Relaxed surfaces of Er3Ni6Sn5 (Immm)

Miller indices refer to the conventional cell with roughly a = 4.4 Å, b = 9.6 Å, c = 12.2 Å. A slab's termination, or an adsorbate's site, needn't be the most stable one. Unless it was free, the lattice is the bulk crystal's, which may come from another functional.

A (001) slab (6 Er, 12 Ni and 10 Sn atoms), relaxed in r2SCAN:
28
Lattice="4.3204 0 0 0 9.5191 0 0 0 25.9416" pbc="T T F"
Er 0 0 7.827
Sn 0 3.268 7.824
Sn 0 6.251 7.824
Ni 2.16 2.125 8.61
Ni 2.16 7.394 8.61
Er 2.16 4.76 9.816
Ni 0 1.699 9.916
Ni 0 7.82 9.916
Sn 2.16 0 10.035
Ni 2.16 2.173 11.31
Ni 2.16 7.346 11.31
Sn 0 3.251 12.006
Sn 0 6.268 12.006
Er 0 0 12.294
Er 2.16 4.76 13.648
Sn 2.16 1.509 13.935
Sn 2.16 8.01 13.935
Ni 0 2.586 14.632
Ni 0 6.933 14.632
Sn 0 4.76 15.906
Ni 2.16 3.06 16.026
Ni 2.16 6.459 16.026
Er 0 0 16.126
Ni 0 2.635 17.332
Ni 0 6.884 17.332
Sn 2.16 1.492 18.117
Er 2.16 4.76 18.114
Sn 2.16 8.027 18.117

A (011) slab (6 Er, 12 Ni and 10 Sn atoms), relaxed in r2SCAN with the first 10 atoms held:
28
Lattice="4.3204 0 0 2.1602 7.719 0 0 0 29.146" pbc="T T F"
Ni 2.16 1.326 11.787
Sn 4.32 6.634 12.598
Ni 4.32 4.222 13.41
Sn 2.16 3.013 13.898
Ni 2.16 5.603 13.915
Er 4.32 0.719 14.012
Ni 4.32 6.423 15.134
Sn 2.16 1.158 16.266
Er 4.32 3.699 16.345
Sn 2.16 6.24 16.425
Sn 4.32 3.967 8.58
Ni 2.16 5.008 8.688
Sn 2.16 7.417 8.692
Er 2.16 1.776 9.091
Ni 4.32 6.521 9.821
Er 2.16 4.814 11.216
Sn 4.32 2.543 11.321
Ni 2.16 7.627 11.255
Ni 4.32 0.976 17.614
Sn 2.16 4.381 18.745
Er 4.32 6.682 18.652
Ni 2.16 1.799 18.802
Ni 4.32 3.162 19.279
Sn 4.32 0.794 20.207
Ni 2.16 6.015 20.793
Ni 4.32 7.515 21.062
Er 2.16 2.762 21.342
Sn 4.32 4.973 21.574

A (010) slab (9 Er, 18 Ni and 15 Sn atoms), relaxed in r2SCAN with the first 14 atoms held:
42
Lattice="4.3204 0 0 0 12.1539 0 0 0 28.0548" pbc="T T F"
Sn 2.16 2.05 12.4
Sn 2.16 10.104 12.4
Ni 0 6.077 12.568
Ni 2.16 4.679 13.022
Ni 2.16 7.475 13.022
Ni 0 1.398 13.529
Ni 0 10.756 13.529
Ni 2.16 0 13.983
Sn 0 4.027 14.151
Sn 0 8.126 14.151
Sn 0 0 15.655
Er 2.16 2.292 15.655
Er 2.16 6.077 15.655
Er 2.16 9.861 15.655
Sn 0 4.203 7.53
Sn 0 7.951 7.53
Ni 0 1.203 8.615
Ni 0 10.951 8.615
Ni 2.16 0 8.742
Ni 2.16 4.859 8.769
Ni 2.16 7.295 8.769
Sn 2.16 2.39 9.042
Sn 2.16 9.764 9.042
Ni 0 6.077 9.399
Er 0 0 10.933
Er 0 3.758 10.933
Er 0 8.396 10.933
Sn 2.16 6.077 10.97
Sn 0 4.112 17.056
Sn 0 8.042 17.056
Ni 2.16 0 17.457
Ni 0 1.59 17.631
Ni 0 10.564 17.631
Ni 2.16 4.726 18.297
Ni 2.16 7.427 18.297
Ni 0 6.077 18.712
Sn 2.16 2.098 19.019
Sn 2.16 10.056 19.019
Er 0 0 19.682
Er 0 3.895 20.165
Er 0 8.259 20.165
Sn 2.16 6.077 20.5

A (012) slab (15 Er, 30 Ni and 25 Sn atoms), relaxed in r2SCAN with the first 20 atoms held:
70
Lattice="4.3204 0 0 0 22.5869 0 0 0 27.361" pbc="T T F"
Er 2.16 1.295 11.748
Sn 2.16 8.91 12.038
Ni 0 16.424 12.019
Ni 2.16 3.938 12.781
Sn 0 11.451 12.762
Er 0 19.067 13.052
Ni 2.16 16.794 13.442
Ni 0 22.571 13.646
Sn 0 2.528 13.68
Ni 0 5.072 13.715
Sn 2.16 6.375 13.656
Er 2.16 13.822 13.68
Sn 2.16 21.268 13.705
Ni 2.16 10.85 13.919
Er 0 8.576 14.309
Ni 2.16 1.119 14.58
Sn 0 16.192 14.599
Ni 0 11.219 15.342
Sn 2.16 18.733 15.323
Er 2.16 3.762 15.613
Sn 0 19.498 7.686
Ni 2.16 11.723 8.042
Er 0 4.349 8.294
Sn 2.16 6.737 8.279
Sn 0 10.398 8.418
Sn 2.16 14.28 8.421
Ni 0 12.98 8.729
Er 2.16 21.541 8.674
Ni 2.16 18.799 8.829
Ni 0 7.882 8.875
Sn 0 1.26 9.01
Er 0 16.56 9.138
Ni 2.16 2.456 9.214
Ni 2.16 9.126 9.406
Ni 0 19.129 10.238
Sn 2.16 4.598 10.415
Er 2.16 11.717 10.511
Ni 0 9.541 10.865
Ni 0 3.325 11.023
Sn 0 13.997 11.133
Ni 2.16 15.261 11.079
Sn 2.16 17.78 11.142
Sn 0 21.644 11.122
Er 0 6.652 11.158
Ni 2.16 20.32 11.158
Sn 0 5.999 16.239
Ni 2.16 7.324 16.203
Sn 2.16 9.863 16.219
Sn 0 13.646 16.228
Er 0 20.991 16.203
Ni 0 1.731 16.338
Ni 2.16 12.383 16.282
Ni 0 18.102 16.496
Er 2.16 15.926 16.85
Sn 2.16 0.459 16.946
Ni 0 8.514 17.123
Ni 2.16 18.517 17.955
Ni 2.16 2.6 18.147
Er 0 11.083 18.223
Sn 0 3.796 18.351
Ni 2.16 8.844 18.532
Ni 0 19.761 18.486
Ni 0 14.663 18.632
Er 2.16 6.102 18.687
Sn 2.16 13.363 18.94
Sn 0 17.245 18.943
Er 0 0.707 19.067
Sn 2.16 20.906 19.082
Ni 2.16 15.92 19.319
Sn 0 8.145 19.675

A (031) slab (24 Er, 48 Ni and 40 Sn atoms), relaxed in r2SCAN with the first 46 atoms held:
112
Lattice="4.3204 0 0 0 37.6837 0 0 0 27.5605" pbc="T T F"
Ni 2.16 6.695 11.585
Sn 2.16 9.397 11.647
Ni 0 25.537 11.585
Sn 0 28.239 11.647
Er 0 15.422 11.666
Er 2.16 34.263 11.666
Sn 0 3.074 11.807
Sn 2.16 21.916 11.807
Sn 2.16 17.64 12.245
Sn 0 36.481 12.245
Sn 2.16 13.363 12.683
Sn 0 32.205 12.683
Er 2.16 1.016 12.824
Sn 0 7.041 12.843
Er 0 19.858 12.824
Sn 2.16 25.882 12.843
Ni 0 9.742 12.905
Ni 2.16 28.584 12.905
Ni 0 12.447 13.611
Ni 2.16 31.289 13.611
Ni 2.16 10.98 13.697
Ni 0 29.822 13.697
Er 2.16 4.678 13.78
Er 0 23.519 13.78
Ni 2.16 15.75 13.949
Ni 0 17.217 13.863
Ni 0 34.592 13.949
Ni 2.16 36.059 13.863
Sn 0 2.315 14.718
Er 2.16 8.339 14.736
Ni 2.16 18.455 14.655
Sn 2.16 21.156 14.718
Er 0 27.181 14.736
Ni 0 37.297 14.655
Sn 0 14.834 14.878
Sn 2.16 33.676 14.878
Sn 0 10.557 15.315
Sn 2.16 29.399 15.315
Sn 0 6.281 15.753
Sn 2.16 25.123 15.753
Er 2.16 12.775 15.894
Sn 0 18.8 15.913
Er 0 31.617 15.894
Sn 2.16 37.642 15.913
Ni 2.16 2.66 15.975
Ni 0 21.502 15.975
Ni 0 11.089 8.346
Sn 0 28.495 8.334
Ni 2.16 29.796 8.284
Er 0 37.317 8.278
Sn 2.16 9.803 8.408
Sn 2.16 34.96 8.393
Sn 0 16.613 8.479
Ni 0 30.92 8.533
Ni 2.16 32.19 8.642
Ni 2.16 12.231 8.693
Er 0 3.714 8.798
Ni 0 13.447 8.823
Er 2.16 22.446 8.833
Sn 0 24.653 9.147
Sn 2.16 5.871 9.16
Sn 2.16 1.629 9.423
Sn 2.16 14.536 9.478
Sn 0 20.317 9.465
Sn 0 33.051 9.633
Er 0 8.073 9.803
Ni 2.16 17.028 9.838
Er 2.16 26.883 9.82
Ni 0 35.505 9.964
Ni 2.16 36.887 10.328
Ni 2.16 19.553 10.54
Ni 0 0.756 10.634
Ni 0 18.059 10.727
Ni 0 5.442 10.815
Er 0 11.736 10.806
Ni 2.16 24.275 10.791
Er 2.16 30.542 10.752
Ni 2.16 3.964 10.866
Ni 0 22.852 10.958
Ni 2.16 5.345 16.603
Ni 2.16 22.755 16.746
Ni 0 24.233 16.694
Ni 0 3.922 16.77
Ni 2.16 10.138 16.834
Er 2.16 16.461 16.755
Er 0 35.339 16.808
Ni 2.16 27.441 16.927
Ni 0 8.644 17.02
Ni 0 28.994 17.233
Ni 2.16 30.376 17.596
Er 0 1.313 17.741
Ni 0 11.169 17.722
Er 2.16 20.124 17.758
Sn 2.16 32.83 17.928
Sn 2.16 7.88 18.095
Sn 0 13.661 18.083
Sn 0 26.568 18.138
Sn 2.16 3.544 18.414
Sn 0 22.326 18.401
Er 0 5.751 18.727
Ni 2.16 14.75 18.737
Er 2.16 24.483 18.763
Ni 0 15.966 18.867
Ni 0 33.69 18.919
Ni 2.16 34.96 19.027
Sn 2.16 11.584 19.081
Ni 2.16 17.108 19.215
Sn 0 18.394 19.153
Sn 0 30.921 19.167
Sn 2.16 37.386 19.226
Er 2.16 28.563 19.283
Ni 0 36.084 19.277
